Relaxed structures from a DFT study of C on O's site next to Si on Hf's site in HfZrO4 (Pc)

They can include metastable forms and reference structures, such as a clean host or a free molecule. Learned potentials proposed many of the starting structures, and made any amorphous part.

A periodic cell (CHf23O95SiZr24, charge +2), relaxed in HSE06:
144
Lattice="-5.2703 -10.0914 5.0721 -5.2277 5.0457 -10.1443 5.2845 -5.0457 -10.1443" pbc="T T T"
Zr -0.094 -1.206 -17.729
O -1.352 -4.865 -16.475
O -1.341 0.196 -16.472
O -0.7 -2.226 -15.982
Hf -2.393 -6.213 -15.214
Hf 0.221 -3.852 -15.216
Hf -2.375 -1.173 -15.19
O -1.142 -4.853 -13.956
O -0.94 0.046 -13.967
O -3.791 -5.232 -13.933
O -3.714 -0.139 -13.929
O 0.795 -2.812 -13.465
O -4.519 -7.929 -13.379
O -1.88 -7.219 -13.435
O -4.52 -2.855 -13.397
O -1.898 -2.217 -13.394
Zr -2.736 -8.87 -12.677
Zr -5.389 -6.215 -12.687
Zr -0.111 -6.228 -12.692
Zr -2.767 -3.886 -12.652
Zr 2.485 -3.84 -12.653
Zr -0.166 -1.285 -12.568
Zr -2.753 1.207 -12.625
O -1.521 -10.077 -11.422
O -4.025 -5.239 -11.393
O 1.264 -5.214 -11.42
O -1.373 -4.893 -11.4
O 3.879 -4.836 -11.396
O -4.043 -0.181 -11.384
O -1.413 0.142 -11.396
O -3.951 -10.375 -11.271
O -3.327 -7.911 -10.888
O -0.728 -7.316 -10.934
O -5.958 -7.231 -10.887
O -3.345 -2.87 -10.857
O 1.9 -2.849 -10.86
O -5.984 -2.204 -10.863
O -3.329 2.191 -10.862
O -0.735 -2.233 -10.83
Si -2.441 -11.37 -10.7
Hf -5.069 -8.861 -10.191
Hf 0.221 -8.899 -10.116
Hf -2.426 -6.232 -10.141
Hf 2.848 -6.213 -10.141
Hf -5.077 -3.882 -10.13
Hf 0.202 -3.903 -10.109
Hf -2.471 -1.193 -10.114
Hf -5.084 1.181 -10.138
C -2.388 -10.857 -8.895
O -3.818 -5.269 -8.869
O 1.45 -5.238 -8.875
O -6.439 -4.903 -8.864
O -1.187 -4.875 -8.871
O 4.09 -4.886 -8.867
O -3.824 -0.191 -8.868
O -6.437 0.172 -8.867
O -1.188 0.171 -8.882
O -1.211 -9.976 -8.801
O -4.468 -8.048 -8.37
O -7.108 -7.288 -8.391
O -1.868 -7.226 -8.374
O 3.365 -7.227 -8.354
O -4.528 2.181 -8.364
O 0.71 -7.933 -8.334
O -4.545 -2.883 -8.338
O 0.713 -2.885 -8.325
O -7.176 -2.193 -8.344
O -1.921 -2.178 -8.314
O -2.006 -11.979 -8.088
Zr 2.516 -8.887 -7.584
Zr -5.376 -6.277 -7.615
Zr -0.126 -6.214 -7.581
Zr -8.017 -3.878 -7.596
Zr -2.773 -3.876 -7.6
Zr 2.493 -3.861 -7.595
Zr -5.393 -1.187 -7.597
Zr -0.142 -1.195 -7.596
Zr -2.748 1.167 -7.647
Zr -0.016 -11.3 -7.485
Zr -2.676 -8.876 -7.526
O -4.025 -10.269 -6.407
O 1.276 -10.247 -6.288
O -1.339 -9.902 -6.273
O -9.272 -5.235 -6.316
O -4.02 -5.245 -6.329
O 1.249 -5.225 -6.314
O -6.639 -4.885 -6.342
O -1.385 -4.852 -6.324
O -4.013 -0.117 -6.329
O -1.405 0.187 -6.336
O -3.303 2.34 -5.897
O -3.341 -7.899 -5.766
O 1.92 -7.873 -5.792
O -5.98 -7.274 -5.841
O -0.724 -7.243 -5.813
O -8.607 -2.831 -5.826
O -3.339 -2.84 -5.811
O 1.922 -2.839 -5.813
O -5.962 -2.194 -5.806
O -0.699 -2.171 -5.767
O -0.683 -12.293 -5.745
Hf -2.43 -11.273 -5.074
Hf -5.075 -8.938 -5.09
Hf -7.691 -6.219 -5.063
Hf -2.431 -6.207 -5.054
Hf -5.058 -3.872 -5.081
Hf 0.209 -3.855 -5.052
Hf -2.446 -1.167 -5.07
Hf 0.196 -13.984 -5.04
Hf 0.196 -8.889 -5.038
O -3.828 -10.282 -3.838
O -1.2 -9.9 -3.783
O -9.053 -5.219 -3.763
O -3.804 -5.217 -3.792
O -6.419 -4.861 -3.802
O -1.164 -4.864 -3.791
O -3.817 -0.147 -3.801
O -1.233 0.26 -3.793
O -1.923 -12.273 -3.276
O -4.57 -7.928 -3.282
O -7.166 -7.222 -3.288
O -1.927 -7.222 -3.262
O -4.531 -2.85 -3.29
O 0.722 -2.838 -3.255
O -1.921 -2.151 -3.265
Zr -5.388 -6.238 -2.552
Zr -2.795 -8.911 -2.545
Zr -0.162 -6.232 -2.504
Zr -2.78 -3.842 -2.525
Zr -0.165 -1.156 -2.54
O -4.054 -10.253 -1.27
O -1.435 -9.904 -1.249
O -4.098 -5.197 -1.249
O -1.447 -4.866 -1.248
O -3.442 -7.843 -0.759
O -6.16 -7.227 -0.723
O -3.374 -2.846 -0.71
O -0.736 -2.189 -0.749
Hf -2.479 -11.253 0.001
Hf -5.126 -8.888 -0.022
Hf -2.472 -6.222 0.015
O -3.855 -10.255 1.26
O -3.834 -5.222 1.298
O -4.613 -7.916 1.801

A periodic cell (CHf23O95SiZr24, charge +1, net moment 1 μB), relaxed in HSE06:
144
Lattice="-5.2703 -10.0914 5.0721 -5.2277 5.0457 -10.1443 5.2845 -5.0457 -10.1443" pbc="T T T"
Zr -0.078 -1.161 -17.74
O -1.422 0.159 -16.457
O -1.398 -4.875 -16.441
O -0.56 -2.201 -15.929
Hf -2.433 -6.258 -15.178
Hf -2.397 -1.177 -15.197
Hf 0.098 -3.924 -15.124
O -3.797 -5.207 -13.94
O -1.189 -4.892 -13.911
O -3.754 -0.177 -13.938
O -1.103 0.146 -13.932
O -4.492 -7.876 -13.46
O 0.805 -2.852 -13.469
O -1.892 -7.24 -13.383
O -4.512 -2.848 -13.412
O -1.85 -2.226 -13.426
Zr -5.381 -6.227 -12.711
Zr -2.736 1.192 -12.663
Zr -2.744 -8.963 -12.609
Zr -0.141 -6.293 -12.638
Zr 2.466 -3.954 -12.624
Zr -2.774 -3.87 -12.648
Zr -0.136 -1.213 -12.639
O -4.145 -10.108 -11.506
O -1.183 -9.753 -11.536
O -4.022 -5.229 -11.403
O 1.251 -5.234 -11.393
O -1.386 -4.855 -11.391
O 3.876 -4.876 -11.382
O -4.01 -0.186 -11.38
O -1.395 0.165 -11.391
O -5.954 -7.248 -10.91
O 1.913 -2.865 -10.853
O -3.339 -2.848 -10.867
O -5.977 -2.203 -10.879
O -0.705 -2.206 -10.871
O -3.322 2.191 -10.883
O -3.302 -7.885 -10.839
O -0.656 -7.191 -10.801
Hf 0.211 -8.954 -10.185
Hf -5.066 -8.895 -10.168
Hf -2.425 -6.214 -10.137
Hf 2.84 -6.241 -10.114
Hf -5.069 -3.871 -10.146
Hf 0.188 -3.886 -10.12
Hf -2.445 -1.176 -10.124
Hf -5.033 1.177 -10.108
Si -2.42 -11.244 -9.358
O -1.213 -10.114 -8.989
O -3.716 -10.343 -8.893
O -3.816 -5.226 -8.876
O 1.448 -5.247 -8.869
O -6.45 -4.872 -8.906
O -1.185 -4.87 -8.856
O 4.08 -4.859 -8.865
O -1.173 0.179 -8.866
O -3.794 -0.181 -8.843
O -6.42 0.18 -8.849
O -7.147 -7.237 -8.379
O 0.68 -7.963 -8.31
O -4.521 -7.944 -8.331
O -1.903 -7.229 -8.328
O 3.352 -7.235 -8.332
O -4.547 -2.855 -8.339
O 0.711 -2.891 -8.327
O -7.152 -2.171 -8.325
O -1.9 -2.186 -8.343
O -4.469 2.197 -8.3
O -1.957 -12.202 -8.088
Zr 2.49 -8.905 -7.6
Zr -5.393 -6.224 -7.626
Zr -0.122 -6.234 -7.599
Zr -8.023 -3.865 -7.638
Zr -2.771 -3.863 -7.608
Zr 2.492 -3.869 -7.6
Zr -5.373 -1.157 -7.571
Zr -0.137 -1.208 -7.605
Zr -2.678 1.242 -7.627
Zr -0.041 -11.302 -7.514
Zr -2.781 -8.817 -7.521
O -1.374 -9.895 -6.371
O -9.271 -5.22 -6.362
O -6.638 -4.84 -6.387
O -4.039 -10.251 -6.338
O 1.245 -10.26 -6.298
O -4.016 -5.217 -6.333
O 1.217 -5.235 -6.322
O -1.4 -4.844 -6.319
O -4.014 0.032 -6.291
O -1.387 0.142 -6.33
O -5.959 -7.243 -5.869
O -8.601 -2.835 -5.865
O -3.336 -7.883 -5.777
O 1.946 -7.889 -5.796
O -0.716 -7.229 -5.793
O 1.916 -2.859 -5.802
O -3.359 -2.789 -5.84
O -5.945 -2.152 -5.765
O -0.707 -2.188 -5.773
O -0.679 -12.269 -5.743
Hf -2.441 -11.267 -5.086
Hf 0.19 -8.892 -5.059
Hf -7.687 -6.2 -5.123
Hf -2.427 -6.191 -5.053
Hf -5.062 -3.854 -5.088
Hf 0.197 -3.868 -5.067
Hf -2.444 -1.163 -5.058
Hf 0.206 -13.973 -5.048
Hf -5.09 -8.899 -5.049
O -6.448 -4.872 -3.893
O -3.823 -10.272 -3.819
O -1.201 -9.898 -3.832
O -9.056 -5.232 -3.838
O -3.818 -5.207 -3.808
O -1.181 -4.862 -3.792
O -3.862 -0.218 -3.782
O -1.225 0.206 -3.783
O -7.102 -7.228 -3.4
O -1.936 -12.261 -3.272
O -4.533 -7.894 -3.274
O -1.913 -7.21 -3.261
O -4.538 -2.888 -3.263
O 0.71 -2.874 -3.254
O -1.923 -2.171 -3.259
Zr -5.428 -6.144 -2.583
Zr -2.793 -8.895 -2.549
Zr -0.146 -6.219 -2.513
Zr -2.76 -3.87 -2.516
Zr -0.153 -1.201 -2.517
O -4.025 -10.298 -1.279
O -1.416 -9.901 -1.28
O -3.983 -5.288 -1.255
O -1.389 -4.851 -1.236
O -6.174 -7.388 -0.849
O -3.419 -7.9 -0.709
C -7.592 -7.33 -0.674
O -3.354 -2.87 -0.725
O -0.711 -2.194 -0.705
Hf -2.447 -11.274 -0.03
Hf -5.065 -8.998 -0.007
Hf -2.447 -6.226 0.008
O -3.856 -10.29 1.239
O -3.835 -5.233 1.282
O -4.602 -7.921 1.77

A periodic cell (CHf23O95SiZr24, charge -2), relaxed in HSE06:
144
Lattice="-5.2703 -10.0914 5.0721 -5.2277 5.0457 -10.1443 5.2845 -5.0457 -10.1443" pbc="T T T"
Zr -0.116 -1.163 -17.758
O -1.397 -4.865 -16.457
O -1.489 0.138 -16.479
O -0.672 -2.187 -15.934
Hf -2.413 -6.243 -15.167
Hf 0.219 -3.819 -15.173
Hf -2.446 -1.184 -15.212
O -1.225 0.203 -13.953
O -3.76 -5.181 -13.944
O -1.121 -4.856 -13.941
O -3.811 -0.193 -13.943
O -4.533 -7.835 -13.526
O -1.884 -7.226 -13.393
O 0.769 -2.855 -13.391
O -4.514 -2.849 -13.406
O -1.867 -2.179 -13.42
Zr -5.354 -6.252 -12.653
Zr -0.143 -6.259 -12.659
Zr -2.74 -3.841 -12.665
Zr 2.529 -3.823 -12.687
Zr -0.091 -1.121 -12.709
Zr -2.758 1.184 -12.682
Zr -2.713 -9.021 -12.514
O -4.271 -10.047 -11.547
O -4.019 -5.198 -11.402
O 1.239 -5.207 -11.423
O -1.388 -4.864 -11.398
O 3.834 -4.906 -11.419
O -3.998 -0.178 -11.393
O -1.376 0.203 -11.408
C -1.525 -10.229 -11.179
O -3.379 -7.82 -10.862
O -0.715 -7.268 -10.878
O -5.982 -7.249 -10.887
O -3.324 -2.838 -10.87
O 1.923 -2.838 -10.918
O -5.945 -2.18 -10.871
O -0.694 -2.186 -10.875
O -3.339 2.217 -10.896
Si -2.017 -11.766 -10.341
Hf 0.19 -3.866 -10.162
Hf -2.407 -1.169 -10.153
Hf 0.112 -9.011 -10.136
Hf -5.06 -8.922 -10.102
Hf -2.436 -6.221 -10.126
Hf 2.792 -6.245 -10.147
Hf -5.064 -3.861 -10.137
Hf -5.041 1.178 -10.118
O -3.806 -5.187 -8.883
O 1.446 -5.215 -8.892
O -6.432 -4.86 -8.869
O 4.069 -4.858 -8.89
O -1.172 -4.845 -8.876
O -3.779 -0.174 -8.864
O -6.422 0.176 -8.867
O -1.164 0.163 -8.875
O -3.905 -10.214 -8.828
O -1.855 -12.234 -8.713
O -1.053 -9.721 -8.589
O 3.349 -7.238 -8.356
O 0.722 -2.861 -8.365
O -1.903 -2.186 -8.355
O 0.766 -7.861 -8.34
O -4.511 -7.843 -8.335
O -7.158 -7.227 -8.34
O -1.93 -7.186 -8.324
O -4.541 -2.841 -8.335
O -7.147 -2.17 -8.334
O -4.514 2.17 -8.323
Zr -0.139 -11.238 -7.593
Zr -2.769 -8.959 -7.63
Zr 2.473 -8.898 -7.602
Zr -5.39 -6.218 -7.6
Zr -0.158 -6.25 -7.615
Zr -2.769 -3.856 -7.609
Zr 2.478 -3.88 -7.602
Zr -8.026 -3.841 -7.605
Zr -5.391 -1.157 -7.572
Zr -0.147 -1.203 -7.607
Zr -2.72 1.194 -7.617
O -4.031 -10.271 -6.291
O 1.196 -10.267 -6.321
O -9.295 -5.206 -6.337
O -4.033 -5.212 -6.334
O 1.177 -5.234 -6.333
O -1.43 -4.859 -6.32
O -6.662 -4.833 -6.32
O -4.04 -0.086 -6.31
O -1.426 0.09 -6.34
O -1.436 -9.947 -6.23
O -0.802 -12.374 -5.947
O -3.336 -7.896 -5.784
O 1.909 -7.907 -5.793
O -5.955 -7.218 -5.817
O -0.715 -7.243 -5.789
O 1.902 -2.867 -5.79
O -8.611 -2.82 -5.843
O -3.361 -2.819 -5.829
O -5.96 -2.177 -5.787
O -0.716 -2.221 -5.801
O -3.247 2.356 -5.813
Hf 0.189 -13.954 -5.061
Hf 0.168 -8.92 -5.051
Hf -7.705 -6.205 -5.076
Hf -2.454 -6.227 -5.066
Hf -5.077 -3.869 -5.068
Hf 0.168 -3.886 -5.07
Hf -2.449 -1.191 -5.052
Hf -2.467 -11.277 -5.031
Hf -5.057 -8.875 -5.041
O -3.816 -10.279 -3.779
O -1.17 -9.933 -3.761
O -9.072 -5.247 -3.822
O -3.818 -5.199 -3.818
O -1.195 -4.875 -3.795
O -6.448 -4.841 -3.793
O -3.766 -0.136 -3.796
O -1.162 0.158 -3.791
O -7.145 -7.289 -3.388
O -1.924 -12.29 -3.271
O -1.91 -7.226 -3.261
O 0.7 -2.882 -3.265
O -4.527 -2.846 -3.297
O -1.909 -2.198 -3.272
O -4.524 -7.936 -3.247
Zr -2.781 -8.9 -2.519
Zr -5.46 -6.179 -2.513
Zr -0.151 -6.219 -2.525
Zr -2.789 -3.872 -2.513
Zr -0.155 -1.21 -2.498
O -3.992 -5.267 -1.268
O -4.019 -10.327 -1.25
O -1.411 -9.901 -1.233
O -1.391 -4.852 -1.247
O -5.994 -7.551 -0.882
O -3.382 -2.856 -0.76
O -3.323 -7.936 -0.691
O -0.728 -2.202 -0.708
Hf -2.437 -11.291 -0.001
Hf -5.014 -9.032 0.04
Hf -2.448 -6.222 0.004
O -3.808 -10.313 1.295
O -3.825 -5.234 1.265
O -4.55 -7.909 1.767

A periodic cell (CHf23O95SiZr24, charge +2), relaxed in DD-r2SCAN (20.5% exact exchange):
144
Lattice="-5.2573 -10.0683 5.0593 -5.2122 5.0342 -10.1186 5.2723 -5.0342 -10.1186" pbc="T T T"
Zr -0.087 -1.2 -17.687
O -1.336 -4.851 -16.435
O -1.323 0.199 -16.431
O -0.691 -2.216 -15.933
Hf -2.381 -6.196 -15.178
Hf 0.227 -3.844 -15.183
Hf -2.365 -1.169 -15.156
O -3.782 -5.227 -13.905
O -1.14 -4.833 -13.925
O -3.71 -0.149 -13.899
O -0.949 0.06 -13.93
O -1.878 -7.192 -13.393
O -4.51 -2.861 -13.356
O 0.794 -2.811 -13.429
O -1.894 -2.2 -13.353
O -4.509 -7.923 -13.335
Zr -5.368 -6.2 -12.659
Zr -0.104 -6.212 -12.664
Zr -2.721 -8.852 -12.644
Zr -2.752 -3.878 -12.625
Zr 2.488 -3.833 -12.624
Zr -2.735 1.197 -12.6
Zr -0.158 -1.278 -12.539
O -1.503 -10.051 -11.384
O -4 -5.232 -11.367
O 1.273 -5.207 -11.393
O -1.356 -4.878 -11.373
O 3.882 -4.822 -11.369
O -4.016 -0.186 -11.358
O -1.395 0.146 -11.366
O -3.925 -10.356 -11.243
O -0.72 -7.298 -10.899
O -3.309 -7.897 -10.848
O -5.933 -7.21 -10.848
O -3.326 -2.869 -10.82
O 1.904 -2.847 -10.823
O -5.958 -2.196 -10.826
O -0.723 -2.223 -10.796
O -3.309 2.181 -10.826
Si -2.43 -11.345 -10.672
Hf -5.05 -8.841 -10.165
Hf 0.217 -8.888 -10.095
Hf -2.415 -6.214 -10.119
Hf 2.843 -6.199 -10.119
Hf -5.058 -3.876 -10.107
Hf 0.206 -3.896 -10.087
Hf -2.46 -1.189 -10.091
Hf -5.063 1.175 -10.116
C -2.391 -10.828 -8.875
O -3.811 -5.263 -8.853
O 1.443 -5.235 -8.858
O -1.186 -4.857 -8.854
O -3.816 -0.198 -8.851
O -6.423 0.179 -8.851
O -1.186 0.176 -8.864
O -1.207 -9.945 -8.784
O -6.424 -4.882 -8.846
O 4.076 -4.867 -8.85
O -7.093 -7.259 -8.362
O -4.46 -8.037 -8.34
O 0.701 -7.928 -8.307
O -1.868 -7.197 -8.346
O 3.352 -7.199 -8.325
O -4.535 -2.887 -8.31
O 0.708 -2.89 -8.297
O -7.16 -2.177 -8.316
O -1.917 -2.163 -8.286
O -4.519 2.166 -8.337
O -2.005 -11.947 -8.059
Zr 2.513 -8.869 -7.57
Zr -5.358 -6.26 -7.597
Zr -0.119 -6.2 -7.565
Zr -7.991 -3.87 -7.579
Zr -2.76 -3.868 -7.584
Zr 2.493 -3.855 -7.58
Zr -5.375 -1.183 -7.581
Zr -0.134 -1.192 -7.579
Zr -2.736 1.162 -7.63
Zr -0.012 -11.271 -7.473
Zr -2.665 -8.852 -7.506
O -4.003 -10.249 -6.388
O 1.283 -10.227 -6.277
O -1.325 -9.877 -6.26
O -9.236 -5.227 -6.3
O -3.997 -5.237 -6.314
O 1.259 -5.217 -6.301
O -6.61 -4.871 -6.326
O -1.368 -4.837 -6.311
O -3.991 -0.122 -6.315
O -1.389 0.19 -6.322
O -3.289 2.332 -5.873
O 1.92 -7.859 -5.769
O -5.956 -7.252 -5.814
O -0.716 -7.223 -5.79
O -8.577 -2.828 -5.8
O -3.322 -2.838 -5.787
O 1.925 -2.837 -5.789
O -5.939 -2.186 -5.781
O -0.674 -12.261 -5.72
O -3.326 -7.884 -5.739
O -0.689 -2.162 -5.742
Hf -2.421 -11.245 -5.065
Hf -5.059 -8.92 -5.077
Hf -7.668 -6.204 -5.052
Hf -5.042 -3.866 -5.07
Hf -2.436 -1.162 -5.06
Hf 0.2 -13.953 -5.029
Hf 0.199 -8.872 -5.029
Hf -2.421 -6.19 -5.044
Hf 0.211 -3.849 -5.043
O -3.821 -10.267 -3.831
O -1.2 -9.871 -3.779
O -9.031 -5.214 -3.757
O -3.798 -5.212 -3.788
O -6.405 -4.842 -3.793
O -1.166 -4.845 -3.787
O -3.809 -0.152 -3.797
O -1.232 0.263 -3.79
O -1.922 -12.234 -3.26
O -4.563 -7.922 -3.264
O -7.151 -7.195 -3.27
O -4.522 -2.854 -3.276
O -1.925 -7.194 -3.246
O 0.718 -2.845 -3.239
O -1.92 -2.136 -3.249
Zr -2.782 -8.892 -2.541
Zr -5.367 -6.224 -2.547
Zr -0.155 -6.216 -2.503
Zr -2.768 -3.834 -2.521
Zr -0.158 -1.155 -2.536
O -4.031 -10.233 -1.267
O -1.419 -9.879 -1.248
O -4.076 -5.189 -1.248
O -1.43 -4.852 -1.248
O -3.427 -7.828 -0.747
O -6.143 -7.208 -0.708
O -3.36 -2.845 -0.698
O -0.727 -2.182 -0.738
Hf -2.47 -11.225 -0.002
Hf -5.11 -8.87 -0.023
Hf -2.461 -6.205 0.011
O -3.848 -10.239 1.252
O -3.828 -5.219 1.287
O -4.606 -7.91 1.805

A periodic cell (CHf23O95SiZr24, charge +1, net moment 1 μB), relaxed in DD-r2SCAN (20.5% exact exchange):
144
Lattice="-5.2573 -10.0683 5.0593 -5.2122 5.0342 -10.1186 5.2723 -5.0342 -10.1186" pbc="T T T"
Zr -0.074 -1.158 -17.692
O -1.384 -4.86 -16.396
O -1.407 0.162 -16.411
O -0.555 -2.192 -15.872
Hf -2.389 -1.172 -15.156
Hf -2.424 -6.241 -15.136
Hf 0.102 -3.916 -15.084
O -3.79 -5.202 -13.904
O -1.188 -4.873 -13.876
O -3.75 -0.185 -13.902
O -1.106 0.153 -13.895
O -4.484 -7.869 -13.413
O -4.505 -2.852 -13.364
O 0.8 -2.854 -13.422
O -1.851 -2.209 -13.379
O -1.892 -7.213 -13.335
Zr -5.363 -6.213 -12.675
Zr -2.734 -8.944 -12.575
Zr -0.136 -6.276 -12.603
Zr -2.762 -3.862 -12.614
Zr 2.466 -3.944 -12.588
Zr -0.133 -1.207 -12.604
Zr -2.725 1.187 -12.628
O -4.125 -10.089 -11.469
O -1.176 -9.73 -11.498
O -4.001 -5.221 -11.37
O 1.259 -5.227 -11.36
O -1.371 -4.841 -11.359
O -1.38 0.168 -11.357
O 3.878 -4.861 -11.35
O -3.989 -0.189 -11.348
O -5.933 -7.229 -10.867
O -3.288 -7.871 -10.795
O -0.649 -7.171 -10.757
O 1.915 -2.863 -10.809
O -3.323 -2.846 -10.823
O -5.955 -2.195 -10.836
O -0.696 -2.198 -10.828
O -3.308 2.183 -10.841
Hf 0.21 -8.934 -10.152
Hf -5.05 -8.879 -10.137
Hf -2.418 -6.197 -10.11
Hf 2.834 -6.224 -10.086
Hf -5.054 -3.865 -10.117
Hf 0.19 -3.88 -10.091
Hf -2.436 -1.172 -10.095
Hf -5.018 1.172 -10.081
Si -2.417 -11.213 -9.327
O -1.222 -10.08 -8.962
O -3.715 -10.325 -8.871
O -3.811 -5.222 -8.854
O -6.439 -4.854 -8.883
O 1.439 -5.242 -8.845
O -1.187 -4.851 -8.834
O 4.064 -4.841 -8.842
O -3.789 -0.188 -8.819
O -6.408 0.187 -8.826
O -1.173 0.184 -8.844
O 0.668 -7.959 -8.272
O -4.515 -7.937 -8.296
O -7.134 -7.21 -8.344
O -1.905 -7.199 -8.293
O 3.336 -7.207 -8.296
O -4.541 -2.859 -8.306
O 0.704 -2.896 -8.292
O -7.139 -2.155 -8.29
O -1.9 -2.171 -8.309
O -4.465 2.181 -8.268
O -1.958 -12.164 -8.058
Zr 2.486 -8.887 -7.577
Zr -5.376 -6.208 -7.604
Zr -0.12 -6.218 -7.576
Zr -7.999 -3.858 -7.616
Zr -2.761 -3.856 -7.586
Zr 2.489 -3.861 -7.577
Zr -0.133 -1.204 -7.583
Zr -2.67 1.238 -7.604
Zr -0.038 -11.274 -7.492
Zr -2.768 -8.799 -7.5
Zr -5.356 -1.154 -7.548
O -1.359 -9.869 -6.35
O -6.611 -4.825 -6.365
O -4.017 -10.233 -6.319
O 1.252 -10.241 -6.277
O -9.238 -5.211 -6.342
O -3.997 -5.21 -6.313
O 1.223 -5.227 -6.301
O -1.387 -4.831 -6.3
O -3.995 0.025 -6.269
O -1.376 0.143 -6.311
O 1.945 -7.875 -5.765
O -5.938 -7.223 -5.838
O -0.709 -7.209 -5.763
O 1.914 -2.855 -5.772
O -8.575 -2.832 -5.836
O -3.347 -2.787 -5.811
O -0.674 -12.238 -5.714
O -3.321 -7.87 -5.747
O -0.701 -2.18 -5.741
O -5.925 -2.144 -5.733
Hf -2.434 -11.24 -5.069
Hf -7.666 -6.184 -5.106
Hf 0.196 -3.861 -5.051
Hf -5.049 -3.849 -5.071
Hf 0.206 -13.943 -5.033
Hf -5.075 -8.881 -5.034
Hf 0.191 -8.873 -5.044
Hf -2.421 -6.176 -5.038
Hf -2.438 -1.159 -5.042
O -6.439 -4.853 -3.877
O -3.819 -10.256 -3.808
O -1.204 -9.868 -3.821
O -9.04 -5.229 -3.828
O -3.815 -5.201 -3.798
O -1.185 -4.843 -3.782
O -3.856 -0.222 -3.771
O -1.228 0.213 -3.775
O -7.09 -7.203 -3.381
O -1.937 -12.223 -3.25
O -4.528 -7.887 -3.253
O -1.915 -7.183 -3.239
O -4.532 -2.891 -3.241
O 0.701 -2.88 -3.232
O -1.925 -2.155 -3.237
Zr -5.414 -6.133 -2.569
Zr -2.783 -8.876 -2.54
Zr -0.144 -6.203 -2.504
Zr -2.753 -3.862 -2.506
Zr -0.15 -1.197 -2.509
O -4.007 -10.275 -1.272
O -1.404 -9.875 -1.272
O -3.967 -5.278 -1.247
O -1.377 -4.836 -1.229
O -6.157 -7.369 -0.833
O -3.407 -7.883 -0.692
C -7.583 -7.312 -0.658
O -3.342 -2.868 -0.705
O -0.706 -2.185 -0.688
Hf -2.441 -11.246 -0.027
Hf -5.054 -8.977 -0.005
Hf -2.44 -6.21 0.012
O -3.853 -10.275 1.238
O -3.833 -5.229 1.28
O -4.598 -7.913 1.778
